Relaxed surfaces of YScO4 (Cm)

Miller indices refer to the conventional cell with roughly a = 6.8 Å, b = 3.6 Å, c = 6.0 Å, beta = 95.8°. A slab's termination, or an adsorbate's site, needn't be the most stable one. Unless it was free, the lattice is the bulk crystal's, which may come from another functional.

A (010) slab (24 O, 6 Sc and 6 Y atoms), relaxed in r2SCAN+rVV10:
36
Lattice="5.9273 0 0 0.7089 6.6347 0 0 0 24.1783" pbc="T T F"
O 1.948 3.737 7.537
O 5.54 2.158 7.629
Y 5.858 0.033 7.694
O 2.428 5.121 7.738
O 3.672 0.334 7.81
Sc 3.532 2.347 7.962
Y 0.417 3.331 9.313
O 1.427 0.557 9.406
O 5.936 5.502 9.394
Sc 3.808 5.701 9.381
O 2.15 1.813 9.54
O 4.043 3.553 9.505
O 3.668 0.24 11.212
O 5.617 2.167 11.17
O 1.819 3.887 11.178
O 2.55 5.153 11.184
Y 0.717 6.626 11.225
Sc 3.514 2.387 11.274
Sc 3.869 5.704 12.904
O 1.465 0.57 13.001
O 2.195 1.836 12.994
Y 0.362 3.309 12.953
O 4.023 3.558 12.966
O 5.971 5.485 13.008
O 2.505 5.131 14.639
O 3.689 0.236 14.674
O 5.582 2.184 14.785
Sc 3.453 2.384 14.797
O 1.781 3.874 14.773
Y 0.062 0.014 14.865
Sc 3.887 5.665 16.217
O 2.073 1.804 16.44
O 4.027 3.652 16.368
Y 6.212 3.35 16.484
O 5.895 5.476 16.549
O 1.594 0.419 16.641

A (010) slab (36 O, 9 Sc and 9 Y atoms), relaxed in r2SCAN+rVV10 with the first 18 atoms held:
54
Lattice="5.9273 0 0 0.7089 6.6347 0 0 0 29.5052" pbc="T T F"
O 1.46 0.556 12.977
O 2.197 1.825 12.977
Y 0.358 3.305 12.977
O 4.01 3.56 12.977
O 5.942 5.48 12.977
Sc 3.841 5.701 12.977
O 3.656 0.243 14.753
O 5.588 2.163 14.753
Sc 3.487 2.383 14.753
O 1.815 3.873 14.753
O 2.551 5.142 14.753
Y 0.712 6.623 14.753
O 1.46 0.556 16.528
O 2.197 1.825 16.528
Y 0.358 3.305 16.528
O 4.01 3.56 16.528
O 5.942 5.48 16.528
Sc 3.841 5.701 16.528
O 1.937 3.739 7.544
O 5.529 2.16 7.632
Y 5.843 0.033 7.688
O 3.66 0.337 7.816
O 2.415 5.123 7.75
Sc 3.522 2.349 7.963
Y 0.406 3.331 9.321
O 1.414 0.558 9.4
O 5.922 5.5 9.387
Sc 3.794 5.704 9.399
O 2.137 1.813 9.539
O 4.033 3.552 9.51
O 3.655 0.244 11.219
O 5.608 2.169 11.183
O 1.809 3.885 11.187
O 2.539 5.153 11.21
Y 6.625 6.627 11.201
Sc 3.505 2.382 11.267
Sc 3.505 2.382 18.239
O 3.655 0.244 18.287
O 5.608 2.169 18.322
O 1.809 3.885 18.319
O 2.539 5.153 18.295
Y 6.625 6.627 18.304
O 2.137 1.813 19.966
O 4.033 3.552 19.995
O 1.414 0.558 20.106
O 5.922 5.5 20.118
Sc 3.794 5.704 20.106
Y 0.406 3.331 20.184
Sc 3.522 2.349 21.542
O 3.66 0.337 21.689
Y 5.843 0.033 21.817
O 2.415 5.123 21.755
O 5.529 2.16 21.873
O 1.937 3.739 21.962

A (11-1) slab (20 O, 5 Sc and 5 Y atoms), relaxed in r2SCAN+rVV10 with the first 9 atoms held:
30
Lattice="3.7785 0 0 1.5547 6.54 0 0 0 28.2332" pbc="T T F"
O 3.666 5.843 12.113
O 2.356 1.778 13.297
O 1.583 4.773 13.63
Y 4.232 2.726 13.949
Sc 3.914 6.415 14.216
O 2.762 4.509 14.453
O 0.444 0.663 14.936
O 4.467 3.138 16.12
O 3.694 6.133 16.453
O 3.472 5.455 7.7
O 0.929 2.036 8.125
Y 1.585 6.437 8.257
O 2.296 1.84 8.647
Sc 3.507 3.72 8.768
O 1.563 4.465 9.409
O 0.239 0.394 10.433
O 3.24 3.403 10.883
Y 2.119 1.348 11.083
Sc 1.799 5.069 11.439
O 4.444 3.124 11.65
Y 2.559 4.097 16.763
Sc 0.699 1.223 17.061
O 4.853 5.87 17.304
O 2.577 2.021 17.742
O 2.766 4.555 18.892
O 0.541 0.858 19.324
Y 4.626 5.425 19.607
Sc 2.767 2.591 19.76
O 1.739 0.689 20.165
O 0.856 3.354 20.381

A (201) slab (20 O, 5 Sc and 5 Y atoms), relaxed in r2SCAN+rVV10 with the first 10 atoms held:
30
Lattice="3.5497 0 0 -1.7748 7.1027 0 0 0 28.3407" pbc="T T F"
O 0 0.311 11.88
O 0 3.014 12.389
O 0 5.619 13.185
O 1.775 0.934 13.872
Sc 1.775 6.633 13.98
Y 0 3.728 14.471
O 1.775 2.173 14.647
O 1.775 4.877 15.156
O 0 0.379 15.952
O 0 2.797 16.64
O 0 1.903 7.846
O 0 4.284 8.25
Sc 1.775 2.871 8.517
Y 0 0.013 8.906
O 0 5.584 8.957
O 1.775 1.09 9.692
O 1.775 3.767 10.435
O 1.775 6.196 11.073
Sc 0 4.779 11.169
Y 1.775 1.862 11.72
Sc 1.775 1.361 16.689
Y 1.775 5.599 17.286
O 0 4.063 17.367
O 0 6.746 17.925
O 1.775 2.229 18.617
Sc 0 3.137 19.329
O 1.775 4.594 19.564
Y 1.775 0.407 20.011
O 1.775 5.953 20.151
O 0 1.587 20.579

A (001) slab (24 O, 6 Sc and 6 Y atoms), relaxed in r2SCAN+rVV10 with the first 20 atoms held:
36
Lattice="3.7785 0 0 -0.4438 6.2674 0 0 0 32.9769" pbc="T T F"
O 0.207 1.9 12.947
O 1.874 5.034 12.947
O 2.807 2.527 13.542
O 0.696 5.661 13.542
Sc 1.359 1.287 14.767
Sc 3.027 4.421 14.767
O 3.222 0.296 15.164
O 1.111 3.43 15.164
O 1.356 1.289 16.881
O 3.023 4.423 16.881
Y 3.232 0.291 17.451
Y 1.121 3.424 17.451
O 3.429 2.197 18.84
O 1.317 5.33 18.84
O 2.25 2.824 19.435
O 0.139 5.957 19.435
Sc 0.803 1.583 20.66
Sc 2.47 4.717 20.66
O 2.666 0.592 21.056
O 0.555 3.726 21.056
O 3.516 2.055 8.123
Sc 1.608 1.364 8.751
Sc -0.234 3.965 9.033
O -0.034 5.937 9.095
O 1.64 3.35 9.39
O 1.949 1.044 10.868
O -0.231 4.096 11.116
Y -0.386 6.253 11.449
Y 1.656 3.135 11.652
O 0.761 1.518 22.691
O 2.503 4.822 22.76
Y 2.646 0.688 23.357
Y 0.643 3.613 23.417
O 2.586 2.714 24.291
O 0.658 5.69 24.824
O -0.364 6.257 25.38
